Relaxed structures from a DFT study of an adlayer of atomic O on Mo/N-terminated β-Mo2N(001)

They can include metastable forms and reference structures, such as a clean host or a free molecule. Learned potentials proposed many of the starting structures, and made any amorphous part.

A slab (Mo72N36O14), relaxed in rev-vdW-DF2 with the first 72 atoms held:
122
Lattice="12.0037 0 0 -3.0009 9.0027 0 0 0 25" pbc="T T F"
Mo 1.511 1.5 6
Mo 7.512 1.5 6
Mo -1.49 4.501 6
Mo 4.511 4.501 6
Mo 1.51 7.502 6
Mo 7.512 7.502 6
N 0.01 0 6.094
N 6.012 0 6.094
N 3.011 3.001 6.094
N 9.013 3.001 6.094
N 0.01 6.002 6.094
N 6.012 6.002 6.094
Mo 4.511 1.5 6.188
Mo 10.513 1.5 6.188
Mo 1.511 4.501 6.188
Mo 7.512 4.501 6.188
Mo -1.49 7.502 6.188
Mo 4.511 7.502 6.188
Mo 3.011 0 7.997
Mo 9.013 0 7.997
Mo 0.01 3.001 7.997
Mo 6.012 3.001 7.997
Mo 3.011 6.002 7.997
Mo 9.013 6.002 7.997
N 1.511 1.5 8.091
N 7.512 1.5 8.091
N -1.49 4.501 8.091
N 4.511 4.501 8.091
N 1.51 7.502 8.091
N 7.512 7.502 8.091
Mo 0.01 0 8.185
Mo 6.012 0 8.185
Mo 3.011 3.001 8.185
Mo 9.013 3.001 8.185
Mo 0.01 6.002 8.185
Mo 6.012 6.002 8.185
Mo 4.511 1.5 9.993
Mo 10.513 1.5 9.993
Mo 1.511 4.501 9.993
Mo 7.512 4.501 9.993
Mo -1.49 7.502 9.993
Mo 4.511 7.502 9.993
N 3.011 0 10.088
N 9.013 0 10.088
N 0.01 3.001 10.088
N 6.012 3.001 10.088
N 3.011 6.002 10.088
N 9.013 6.002 10.088
Mo 1.511 1.5 10.182
Mo 7.512 1.5 10.182
Mo -1.49 4.501 10.182
Mo 4.511 4.501 10.182
Mo 1.51 7.502 10.182
Mo 7.512 7.502 10.182
Mo 0.01 0 11.99
Mo 6.012 0 11.99
Mo 3.011 3.001 11.99
Mo 9.013 3.001 11.99
Mo 0.01 6.002 11.99
Mo 6.012 6.002 11.99
N 4.511 1.5 12.084
N 10.513 1.5 12.084
N 1.511 4.501 12.084
N 7.512 4.501 12.084
N -1.49 7.502 12.084
N 4.511 7.502 12.084
Mo 3.011 0 12.178
Mo 9.013 0 12.178
Mo 0.01 3.001 12.178
Mo 6.012 3.001 12.178
Mo 3.011 6.002 12.178
Mo 9.013 6.002 12.178
Mo 1.502 1.53 13.938
Mo 4.502 4.494 13.945
Mo 7.532 1.464 14.015
Mo 10.495 4.509 13.961
Mo 1.533 7.505 13.999
Mo 7.51 7.539 14.02
N 5.985 0.012 14.11
N -0.014 0.069 14.13
Mo 4.444 1.517 14.143
Mo 10.469 1.483 14.093
N 9.004 3.011 14.108
N 2.942 3.053 14.083
Mo 1.444 4.547 14.124
N 5.966 6.019 14.094
N -0.045 6.065 14.117
Mo -1.508 7.609 14.113
Mo 4.595 7.602 14.112
Mo 7.439 4.572 14.277
Mo 2.958 0.054 16.004
N 1.451 1.594 16.027
Mo 6.052 3.093 15.992
N 4.421 4.396 15.984
Mo 8.84 5.928 16.021
N 7.671 7.688 16.047
Mo 5.891 8.737 16.035
N 7.544 1.411 16.114
N 10.424 4.542 16.1
N 1.599 7.447 16.121
O 4.645 1.204 16.247
O 10.466 1.521 16.185
O -1.322 7.449 16.235
O 1.7 4.384 16.259
Mo -0.026 3.151 16.378
Mo 3.182 2.775 16.496
Mo 8.818 3.104 16.458
Mo 0.114 5.793 16.454
Mo 3.317 6.071 16.485
Mo 3.186 8.818 16.623
Mo -2.782 8.956 16.61
O 5.301 6.82 16.768
Mo 6.588 5.37 17.219
O 6.048 3.763 17.904
O 8.173 5.927 17.933
O -0.017 3.041 18.076
O 8.817 3.114 18.135
O 0.084 5.936 18.133
O 3.212 2.756 18.177
O 3.146 5.9 18.159
O 3.321 8.825 18.291
O -2.87 8.998 18.279

A slab (Mo72N36O14), relaxed in rev-vdW-DF2 with the first 72 atoms held:
122
Lattice="12.0037 0 0 -3.0009 9.0027 0 0 0 25" pbc="T T F"
Mo 1.511 1.5 6
Mo 7.512 1.5 6
Mo -1.49 4.501 6
Mo 4.511 4.501 6
Mo 1.51 7.502 6
Mo 7.512 7.502 6
N 0.01 0 6.094
N 6.012 0 6.094
N 3.011 3.001 6.094
N 9.013 3.001 6.094
N 0.01 6.002 6.094
N 6.012 6.002 6.094
Mo 4.511 1.5 6.188
Mo 10.513 1.5 6.188
Mo 1.511 4.501 6.188
Mo 7.512 4.501 6.188
Mo -1.49 7.502 6.188
Mo 4.511 7.502 6.188
Mo 3.011 0 7.997
Mo 9.013 0 7.997
Mo 0.01 3.001 7.997
Mo 6.012 3.001 7.997
Mo 3.011 6.002 7.997
Mo 9.013 6.002 7.997
N 1.511 1.5 8.091
N 7.512 1.5 8.091
N -1.49 4.501 8.091
N 4.511 4.501 8.091
N 1.51 7.502 8.091
N 7.512 7.502 8.091
Mo 0.01 0 8.185
Mo 6.012 0 8.185
Mo 3.011 3.001 8.185
Mo 9.013 3.001 8.185
Mo 0.01 6.002 8.185
Mo 6.012 6.002 8.185
Mo 4.511 1.5 9.993
Mo 10.513 1.5 9.993
Mo 1.511 4.501 9.993
Mo 7.512 4.501 9.993
Mo -1.49 7.502 9.993
Mo 4.511 7.502 9.993
N 3.011 0 10.088
N 9.013 0 10.088
N 0.01 3.001 10.088
N 6.012 3.001 10.088
N 3.011 6.002 10.088
N 9.013 6.002 10.088
Mo 1.511 1.5 10.182
Mo 7.512 1.5 10.182
Mo -1.49 4.501 10.182
Mo 4.511 4.501 10.182
Mo 1.51 7.502 10.182
Mo 7.512 7.502 10.182
Mo 0.01 0 11.99
Mo 6.012 0 11.99
Mo 3.011 3.001 11.99
Mo 9.013 3.001 11.99
Mo 0.01 6.002 11.99
Mo 6.012 6.002 11.99
N 4.511 1.5 12.084
N 10.513 1.5 12.084
N 1.511 4.501 12.084
N 7.512 4.501 12.084
N -1.49 7.502 12.084
N 4.511 7.502 12.084
Mo 3.011 0 12.178
Mo 9.013 0 12.178
Mo 0.01 3.001 12.178
Mo 6.012 3.001 12.178
Mo 3.011 6.002 12.178
Mo 9.013 6.002 12.178
Mo 1.511 7.526 13.939
Mo 7.48 7.494 13.941
Mo 1.472 1.522 13.965
Mo 7.486 1.552 13.969
Mo -1.49 4.535 13.963
Mo 4.472 4.524 13.978
N 5.942 0.097 14.088
N 11.903 0.073 14.107
Mo 4.464 1.617 14.145
Mo 10.493 1.655 14.124
N 2.906 3.076 14.096
N 8.946 3.105 14.117
Mo 7.385 4.542 14.128
Mo 1.445 4.625 14.119
N -0.068 6.119 14.103
N 5.915 6.075 14.11
Mo -1.642 7.526 14.126
Mo 4.403 7.539 14.147
Mo -0.16 2.944 16.007
Mo 6.092 3.164 16.02
Mo 2.846 5.939 16.007
Mo 9.071 6.172 15.995
N 1.419 1.475 16.112
N 7.547 1.587 16.118
N 4.435 4.489 16.107
N -1.45 4.604 16.102
N 7.422 7.45 16.059
N 1.529 7.579 16.052
O 10.601 1.25 16.233
O 1.569 4.24 16.233
O 7.794 4.434 16.243
O -1.239 7.41 16.238
Mo 3.076 0.144 16.334
O 4.801 1.458 16.272
O 4.575 7.201 16.281
Mo 5.875 8.93 16.335
Mo 3.08 2.755 16.43
Mo 3.263 8.927 16.436
Mo 9.305 2.957 16.529
Mo 6.088 5.709 16.532
Mo 0.293 5.931 16.505
Mo 9.067 8.717 16.503
O 3.132 0.057 18.036
O 5.964 8.875 18.037
O 3.164 2.887 18.119
O 3.16 8.795 18.12
O 9.232 2.927 18.216
O 6.214 5.73 18.216
O 0.247 5.865 18.192
O -2.924 8.78 18.189

A slab (Mo72N36O14), relaxed in rev-vdW-DF2 with the first 72 atoms held:
122
Lattice="12.0037 0 0 -3.0009 9.0027 0 0 0 25" pbc="T T F"
Mo 1.511 1.5 6
Mo 7.512 1.5 6
Mo -1.49 4.501 6
Mo 4.511 4.501 6
Mo 1.51 7.502 6
Mo 7.512 7.502 6
N 0.01 0 6.094
N 6.012 0 6.094
N 3.011 3.001 6.094
N 9.013 3.001 6.094
N 0.01 6.002 6.094
N 6.012 6.002 6.094
Mo 4.511 1.5 6.188
Mo 10.513 1.5 6.188
Mo 1.511 4.501 6.188
Mo 7.512 4.501 6.188
Mo -1.49 7.502 6.188
Mo 4.511 7.502 6.188
Mo 3.011 0 7.997
Mo 9.013 0 7.997
Mo 0.01 3.001 7.997
Mo 6.012 3.001 7.997
Mo 3.011 6.002 7.997
Mo 9.013 6.002 7.997
N 1.511 1.5 8.091
N 7.512 1.5 8.091
N -1.49 4.501 8.091
N 4.511 4.501 8.091
N 1.51 7.502 8.091
N 7.512 7.502 8.091
Mo 0.01 0 8.185
Mo 6.012 0 8.185
Mo 3.011 3.001 8.185
Mo 9.013 3.001 8.185
Mo 0.01 6.002 8.185
Mo 6.012 6.002 8.185
Mo 4.511 1.5 9.993
Mo 10.513 1.5 9.993
Mo 1.511 4.501 9.993
Mo 7.512 4.501 9.993
Mo -1.49 7.502 9.993
Mo 4.511 7.502 9.993
N 3.011 0 10.088
N 9.013 0 10.088
N 0.01 3.001 10.088
N 6.012 3.001 10.088
N 3.011 6.002 10.088
N 9.013 6.002 10.088
Mo 1.511 1.5 10.182
Mo 7.512 1.5 10.182
Mo -1.49 4.501 10.182
Mo 4.511 4.501 10.182
Mo 1.51 7.502 10.182
Mo 7.512 7.502 10.182
Mo 0.01 0 11.99
Mo 6.012 0 11.99
Mo 3.011 3.001 11.99
Mo 9.013 3.001 11.99
Mo 0.01 6.002 11.99
Mo 6.012 6.002 11.99
N 4.511 1.5 12.084
N 10.513 1.5 12.084
N 1.511 4.501 12.084
N 7.512 4.501 12.084
N -1.49 7.502 12.084
N 4.511 7.502 12.084
Mo 3.011 0 12.178
Mo 9.013 0 12.178
Mo 0.01 3.001 12.178
Mo 6.012 3.001 12.178
Mo 3.011 6.002 12.178
Mo 9.013 6.002 12.178
Mo 1.511 7.525 13.938
Mo 7.481 7.494 13.939
Mo 1.471 1.523 13.964
Mo 7.486 1.553 13.969
Mo -1.492 4.536 13.963
Mo 4.472 4.525 13.977
N 5.942 0.097 14.088
N 11.904 0.074 14.107
Mo 4.466 1.619 14.146
Mo 10.495 1.655 14.123
N 2.907 3.076 14.095
N 8.947 3.104 14.116
Mo 7.388 4.542 14.13
Mo 1.446 4.624 14.122
N -0.067 6.119 14.101
N 5.915 6.075 14.108
Mo -1.641 7.526 14.126
Mo 4.4 7.539 14.148
Mo -0.158 2.946 16.007
Mo 6.092 3.162 16.021
Mo 2.847 5.94 16.008
Mo 9.07 6.171 15.994
N 1.419 1.476 16.111
N 7.549 1.587 16.118
N 4.435 4.488 16.106
N -1.452 4.605 16.101
N 7.422 7.453 16.057
N 1.529 7.579 16.051
O 10.6 1.251 16.233
O 1.572 4.239 16.235
O 7.795 4.43 16.244
O -1.239 7.41 16.238
Mo 3.076 0.144 16.335
O 4.801 1.457 16.272
O 4.576 7.202 16.281
Mo 5.876 8.928 16.337
Mo 3.081 2.755 16.43
Mo 3.265 8.926 16.435
Mo 9.307 2.957 16.531
Mo 6.089 5.708 16.523
Mo 0.292 5.93 16.5
Mo 9.068 8.718 16.502
O 3.131 0.057 18.036
O 5.965 8.878 18.039
O 3.168 2.884 18.119
O 3.158 8.795 18.118
O 9.241 2.924 18.218
O 6.22 5.733 18.207
O 0.248 5.862 18.189
O -2.923 8.778 18.187

A slab (Mo72N36O16), relaxed in rev-vdW-DF2 with the first 72 atoms held:
124
Lattice="12.0037 0 0 -3.0009 9.0027 0 0 0 25" pbc="T T F"
Mo 1.511 1.5 6
Mo 7.512 1.5 6
Mo -1.49 4.501 6
Mo 4.511 4.501 6
Mo 1.51 7.502 6
Mo 7.512 7.502 6
N 0.01 0 6.094
N 6.012 0 6.094
N 3.011 3.001 6.094
N 9.013 3.001 6.094
N 0.01 6.002 6.094
N 6.012 6.002 6.094
Mo 4.511 1.5 6.188
Mo 10.513 1.5 6.188
Mo 1.511 4.501 6.188
Mo 7.512 4.501 6.188
Mo -1.49 7.502 6.188
Mo 4.511 7.502 6.188
Mo 3.011 0 7.997
Mo 9.013 0 7.997
Mo 0.01 3.001 7.997
Mo 6.012 3.001 7.997
Mo 3.011 6.002 7.997
Mo 9.013 6.002 7.997
N 1.511 1.5 8.091
N 7.512 1.5 8.091
N -1.49 4.501 8.091
N 4.511 4.501 8.091
N 1.51 7.502 8.091
N 7.512 7.502 8.091
Mo 0.01 0 8.185
Mo 6.012 0 8.185
Mo 3.011 3.001 8.185
Mo 9.013 3.001 8.185
Mo 0.01 6.002 8.185
Mo 6.012 6.002 8.185
Mo 4.511 1.5 9.993
Mo 10.513 1.5 9.993
Mo 1.511 4.501 9.993
Mo 7.512 4.501 9.993
Mo -1.49 7.502 9.993
Mo 4.511 7.502 9.993
N 3.011 0 10.088
N 9.013 0 10.088
N 0.01 3.001 10.088
N 6.012 3.001 10.088
N 3.011 6.002 10.088
N 9.013 6.002 10.088
Mo 1.511 1.5 10.182
Mo 7.512 1.5 10.182
Mo -1.49 4.501 10.182
Mo 4.511 4.501 10.182
Mo 1.51 7.502 10.182
Mo 7.512 7.502 10.182
Mo 0.01 0 11.99
Mo 6.012 0 11.99
Mo 3.011 3.001 11.99
Mo 9.013 3.001 11.99
Mo 0.01 6.002 11.99
Mo 6.012 6.002 11.99
N 4.511 1.5 12.084
N 10.513 1.5 12.084
N 1.511 4.501 12.084
N 7.512 4.501 12.084
N -1.49 7.502 12.084
N 4.511 7.502 12.084
Mo 3.011 0 12.178
Mo 9.013 0 12.178
Mo 0.01 3.001 12.178
Mo 6.012 3.001 12.178
Mo 3.011 6.002 12.178
Mo 9.013 6.002 12.178
Mo 7.505 1.542 13.938
Mo 4.482 4.51 13.938
Mo 1.505 7.524 13.938
Mo 7.489 7.504 13.935
Mo 1.463 1.522 13.973
Mo -1.51 4.543 13.98
N 5.94 0.099 14.088
N 11.902 0.081 14.106
Mo 4.42 1.565 14.125
Mo 10.478 1.645 14.118
N 2.919 3.075 14.094
N 8.937 3.1 14.11
Mo 1.398 4.543 14.142
Mo 7.468 4.6 14.147
N -0.065 6.11 14.091
N 5.914 6.074 14.085
Mo -1.632 7.542 14.116
Mo 4.433 7.579 14.127
Mo -0.158 2.939 16.025
Mo 9.065 6.168 16.01
N 7.429 7.482 16.042
N 1.403 1.466 16.117
N 7.577 1.59 16.066
N 4.449 4.458 16.061
N -1.48 4.595 16.107
N 1.544 7.562 16.06
O 10.593 1.261 16.23
O -1.259 7.421 16.222
Mo 3.064 0.129 16.324
O 4.758 1.451 16.254
Mo 6.096 3.139 16.335
O 1.53 4.209 16.264
O 7.815 4.467 16.279
Mo 2.875 5.925 16.336
O 4.563 7.25 16.26
Mo 5.872 8.941 16.325
Mo 3.062 2.74 16.442
Mo 6.085 5.752 16.428
Mo 0.256 5.926 16.426
Mo 3.259 8.947 16.426
Mo 9.301 2.954 16.543
Mo 9.066 8.725 16.502
O 3.131 0.027 18.026
O 6.165 3.053 18.036
O 2.957 5.853 18.036
O 5.962 8.877 18.027
O 3.102 2.83 18.125
O 0.135 5.857 18.111
O 6.205 5.858 18.108
O 3.176 8.917 18.107
O 9.305 2.9 18.224
O 9.064 8.757 18.186

A slab (Mo72N36O16), relaxed in rev-vdW-DF2 with the first 72 atoms held:
124
Lattice="12.0037 0 0 -3.0009 9.0027 0 0 0 25" pbc="T T F"
Mo 1.511 1.5 6
Mo 7.512 1.5 6
Mo -1.49 4.501 6
Mo 4.511 4.501 6
Mo 1.51 7.502 6
Mo 7.512 7.502 6
N 0.01 0 6.094
N 6.012 0 6.094
N 3.011 3.001 6.094
N 9.013 3.001 6.094
N 0.01 6.002 6.094
N 6.012 6.002 6.094
Mo 4.511 1.5 6.188
Mo 10.513 1.5 6.188
Mo 1.511 4.501 6.188
Mo 7.512 4.501 6.188
Mo -1.49 7.502 6.188
Mo 4.511 7.502 6.188
Mo 3.011 0 7.997
Mo 9.013 0 7.997
Mo 0.01 3.001 7.997
Mo 6.012 3.001 7.997
Mo 3.011 6.002 7.997
Mo 9.013 6.002 7.997
N 1.511 1.5 8.091
N 7.512 1.5 8.091
N -1.49 4.501 8.091
N 4.511 4.501 8.091
N 1.51 7.502 8.091
N 7.512 7.502 8.091
Mo 0.01 0 8.185
Mo 6.012 0 8.185
Mo 3.011 3.001 8.185
Mo 9.013 3.001 8.185
Mo 0.01 6.002 8.185
Mo 6.012 6.002 8.185
Mo 4.511 1.5 9.993
Mo 10.513 1.5 9.993
Mo 1.511 4.501 9.993
Mo 7.512 4.501 9.993
Mo -1.49 7.502 9.993
Mo 4.511 7.502 9.993
N 3.011 0 10.088
N 9.013 0 10.088
N 0.01 3.001 10.088
N 6.012 3.001 10.088
N 3.011 6.002 10.088
N 9.013 6.002 10.088
Mo 1.511 1.5 10.182
Mo 7.512 1.5 10.182
Mo -1.49 4.501 10.182
Mo 4.511 4.501 10.182
Mo 1.51 7.502 10.182
Mo 7.512 7.502 10.182
Mo 0.01 0 11.99
Mo 6.012 0 11.99
Mo 3.011 3.001 11.99
Mo 9.013 3.001 11.99
Mo 0.01 6.002 11.99
Mo 6.012 6.002 11.99
N 4.511 1.5 12.084
N 10.513 1.5 12.084
N 1.511 4.501 12.084
N 7.512 4.501 12.084
N -1.49 7.502 12.084
N 4.511 7.502 12.084
Mo 3.011 0 12.178
Mo 9.013 0 12.178
Mo 0.01 3.001 12.178
Mo 6.012 3.001 12.178
Mo 3.011 6.002 12.178
Mo 9.013 6.002 12.178
Mo 1.481 1.51 13.935
Mo 7.501 1.536 13.942
Mo 1.502 7.53 13.939
Mo 7.477 7.517 13.94
Mo -1.507 4.543 13.971
Mo 4.477 4.518 13.976
N 5.936 0.099 14.084
N 11.914 0.078 14.094
Mo 4.442 1.584 14.129
Mo 10.445 1.581 14.132
N 2.903 3.079 14.089
N 8.941 3.097 14.09
Mo 1.464 4.642 14.115
Mo 7.447 4.6 14.142
N -0.069 6.112 14.103
N 5.916 6.08 14.091
Mo -1.621 7.539 14.128
Mo 4.408 7.557 14.145
Mo 2.849 5.946 16.01
Mo 9.083 6.164 16.013
N 7.433 7.472 16.043
N 1.53 7.584 16.043
N 1.427 1.454 16.063
N 7.542 1.568 16.067
N 4.431 4.5 16.113
N -1.452 4.602 16.113
O 1.591 4.271 16.217
O -1.245 7.406 16.238
Mo 3.069 0.142 16.33
O 10.593 1.245 16.27
O 4.763 1.435 16.266
Mo -0.122 2.94 16.333
Mo 6.079 3.136 16.335
O 7.803 4.481 16.256
O 4.536 7.211 16.267
Mo 5.874 8.938 16.327
Mo 3.079 2.757 16.417
Mo 9.266 2.945 16.439
Mo 6.084 5.756 16.445
Mo 3.258 8.926 16.43
Mo 0.291 5.946 16.506
Mo 9.074 8.721 16.491
O 3.12 0.051 18.032
O -0.023 2.889 18.035
O 6.154 3.049 18.035
O 5.958 8.857 18.028
O 3.078 2.872 18.102
O 9.18 2.907 18.122
O 6.21 5.858 18.126
O 3.157 8.812 18.11
O 0.273 5.937 18.189
O -2.895 8.69 18.173

A slab (Mo72N36O16), relaxed in rev-vdW-DF2 with the first 72 atoms held:
124
Lattice="12.0037 0 0 -3.0009 9.0027 0 0 0 25" pbc="T T F"
Mo 1.511 1.5 6
Mo 7.512 1.5 6
Mo -1.49 4.501 6
Mo 4.511 4.501 6
Mo 1.51 7.502 6
Mo 7.512 7.502 6
N 0.01 0 6.094
N 6.012 0 6.094
N 3.011 3.001 6.094
N 9.013 3.001 6.094
N 0.01 6.002 6.094
N 6.012 6.002 6.094
Mo 4.511 1.5 6.188
Mo 10.513 1.5 6.188
Mo 1.511 4.501 6.188
Mo 7.512 4.501 6.188
Mo -1.49 7.502 6.188
Mo 4.511 7.502 6.188
Mo 3.011 0 7.997
Mo 9.013 0 7.997
Mo 0.01 3.001 7.997
Mo 6.012 3.001 7.997
Mo 3.011 6.002 7.997
Mo 9.013 6.002 7.997
N 1.511 1.5 8.091
N 7.512 1.5 8.091
N -1.49 4.501 8.091
N 4.511 4.501 8.091
N 1.51 7.502 8.091
N 7.512 7.502 8.091
Mo 0.01 0 8.185
Mo 6.012 0 8.185
Mo 3.011 3.001 8.185
Mo 9.013 3.001 8.185
Mo 0.01 6.002 8.185
Mo 6.012 6.002 8.185
Mo 4.511 1.5 9.993
Mo 10.513 1.5 9.993
Mo 1.511 4.501 9.993
Mo 7.512 4.501 9.993
Mo -1.49 7.502 9.993
Mo 4.511 7.502 9.993
N 3.011 0 10.088
N 9.013 0 10.088
N 0.01 3.001 10.088
N 6.012 3.001 10.088
N 3.011 6.002 10.088
N 9.013 6.002 10.088
Mo 1.511 1.5 10.182
Mo 7.512 1.5 10.182
Mo -1.49 4.501 10.182
Mo 4.511 4.501 10.182
Mo 1.51 7.502 10.182
Mo 7.512 7.502 10.182
Mo 0.01 0 11.99
Mo 6.012 0 11.99
Mo 3.011 3.001 11.99
Mo 9.013 3.001 11.99
Mo 0.01 6.002 11.99
Mo 6.012 6.002 11.99
N 4.511 1.5 12.084
N 10.513 1.5 12.084
N 1.511 4.501 12.084
N 7.512 4.501 12.084
N -1.49 7.502 12.084
N 4.511 7.502 12.084
Mo 3.011 0 12.178
Mo 9.013 0 12.178
Mo 0.01 3.001 12.178
Mo 6.012 3.001 12.178
Mo 3.011 6.002 12.178
Mo 9.013 6.002 12.178
Mo 7.497 1.544 13.943
Mo 7.494 7.503 13.931
Mo 1.484 1.511 13.968
Mo -1.499 4.547 13.953
Mo 4.475 4.521 13.97
Mo 1.496 7.543 13.956
N 5.941 0.104 14.088
N 11.906 0.079 14.088
Mo 4.435 1.585 14.127
Mo 10.482 1.666 14.111
N 2.908 3.081 14.1
N 8.938 3.106 14.108
Mo 1.458 4.645 14.117
Mo 7.44 4.572 14.132
N -0.068 6.111 14.107
N 5.923 6.076 14.091
Mo -1.546 7.59 14.134
Mo 4.411 7.559 14.143
Mo -0.157 2.942 15.989
Mo 2.841 5.929 16.004
N 1.419 1.497 16.102
N 7.578 1.577 16.075
N 4.423 4.486 16.104
N -1.428 4.599 16.068
N 7.444 7.462 16.052
N 1.539 7.579 16.068
O 10.577 1.258 16.203
O 1.55 4.24 16.218
O 4.756 1.438 16.261
Mo 6.079 3.135 16.349
O 7.772 4.431 16.27
O 4.533 7.211 16.261
O -1.231 7.423 16.279
Mo 5.875 8.926 16.322
Mo 3.064 0.145 16.354
Mo 3.068 2.763 16.441
Mo 6.069 5.752 16.448
Mo 9.084 6.147 16.355
Mo 9.078 8.762 16.419
Mo 3.265 8.938 16.427
Mo 9.311 2.958 16.514
Mo 0.303 5.938 16.523
O 5.965 8.85 18.02
O 3.117 0.056 18.057
O 3.071 2.896 18.125
O 6.133 3.037 18.05
O 6.117 5.841 18.13
O 9.126 6.062 18.057
O 3.168 8.836 18.108
O -2.93 8.884 18.104
O 9.313 2.913 18.194
O 0.301 5.837 18.204

A slab (Mo72N36O16), relaxed in rev-vdW-DF2 with the first 72 atoms held:
124
Lattice="12.0037 0 0 -3.0009 9.0027 0 0 0 25" pbc="T T F"
Mo 1.511 1.5 6
Mo 7.512 1.5 6
Mo -1.49 4.501 6
Mo 4.511 4.501 6
Mo 1.51 7.502 6
Mo 7.512 7.502 6
N 0.01 0 6.094
N 6.012 0 6.094
N 3.011 3.001 6.094
N 9.013 3.001 6.094
N 0.01 6.002 6.094
N 6.012 6.002 6.094
Mo 4.511 1.5 6.188
Mo 10.513 1.5 6.188
Mo 1.511 4.501 6.188
Mo 7.512 4.501 6.188
Mo -1.49 7.502 6.188
Mo 4.511 7.502 6.188
Mo 3.011 0 7.997
Mo 9.013 0 7.997
Mo 0.01 3.001 7.997
Mo 6.012 3.001 7.997
Mo 3.011 6.002 7.997
Mo 9.013 6.002 7.997
N 1.511 1.5 8.091
N 7.512 1.5 8.091
N -1.49 4.501 8.091
N 4.511 4.501 8.091
N 1.51 7.502 8.091
N 7.512 7.502 8.091
Mo 0.01 0 8.185
Mo 6.012 0 8.185
Mo 3.011 3.001 8.185
Mo 9.013 3.001 8.185
Mo 0.01 6.002 8.185
Mo 6.012 6.002 8.185
Mo 4.511 1.5 9.993
Mo 10.513 1.5 9.993
Mo 1.511 4.501 9.993
Mo 7.512 4.501 9.993
Mo -1.49 7.502 9.993
Mo 4.511 7.502 9.993
N 3.011 0 10.088
N 9.013 0 10.088
N 0.01 3.001 10.088
N 6.012 3.001 10.088
N 3.011 6.002 10.088
N 9.013 6.002 10.088
Mo 1.511 1.5 10.182
Mo 7.512 1.5 10.182
Mo -1.49 4.501 10.182
Mo 4.511 4.501 10.182
Mo 1.51 7.502 10.182
Mo 7.512 7.502 10.182
Mo 0.01 0 11.99
Mo 6.012 0 11.99
Mo 3.011 3.001 11.99
Mo 9.013 3.001 11.99
Mo 0.01 6.002 11.99
Mo 6.012 6.002 11.99
N 4.511 1.5 12.084
N 10.513 1.5 12.084
N 1.511 4.501 12.084
N 7.512 4.501 12.084
N -1.49 7.502 12.084
N 4.511 7.502 12.084
Mo 3.011 0 12.178
Mo 9.013 0 12.178
Mo 0.01 3.001 12.178
Mo 6.012 3.001 12.178
Mo 3.011 6.002 12.178
Mo 9.013 6.002 12.178
Mo 7.505 1.507 13.937
Mo 1.473 7.514 13.941
Mo 7.503 7.535 13.94
Mo 1.481 1.542 13.986
Mo 10.478 4.514 13.985
Mo 4.5 4.559 13.983
N 5.925 0.071 14.075
N 11.936 0.092 14.087
Mo 10.463 1.589 14.129
N 2.913 3.116 14.062
N 8.908 3.077 14.094
Mo 1.405 4.581 14.117
Mo 7.476 4.641 14.122
N -0.094 6.088 14.095
N 5.944 6.11 14.09
Mo -1.586 7.566 14.149
Mo 4.448 7.564 14.145
Mo 4.473 1.538 14.166
Mo 3.353 2.871 16.031
Mo 8.856 5.932 16.021
N 7.544 7.58 16.044
N 7.44 1.486 16.066
N 1.569 1.56 16.123
N 10.435 4.477 16.117
N 4.601 4.576 16.084
N 1.449 7.447 16.063
O 7.581 4.244 16.227
O 4.566 1.225 16.294
O 10.767 1.427 16.267
O 1.772 4.403 16.256
O -1.453 7.21 16.261
O 4.78 7.407 16.282
Mo 9.082 0.128 16.352
Mo 9.093 2.748 16.427
Mo 5.889 2.913 16.442
Mo 0.092 3.118 16.388
Mo 0.092 5.726 16.431
Mo 3.093 6.104 16.357
Mo 3.094 8.725 16.396
Mo -2.724 8.924 16.427
Mo -0.109 8.903 16.407
Mo 6.308 5.937 16.502
O 9.124 0.046 18.052
O 5.879 2.841 18.138
O 9.086 2.859 18.113
O 0.151 3.023 18.088
O 0.114 5.825 18.117
O 3.152 5.992 18.058
O -2.854 8.78 18.107
O -0.027 8.815 18.102
O 3.145 8.809 18.084
O 6.368 5.907 18.185
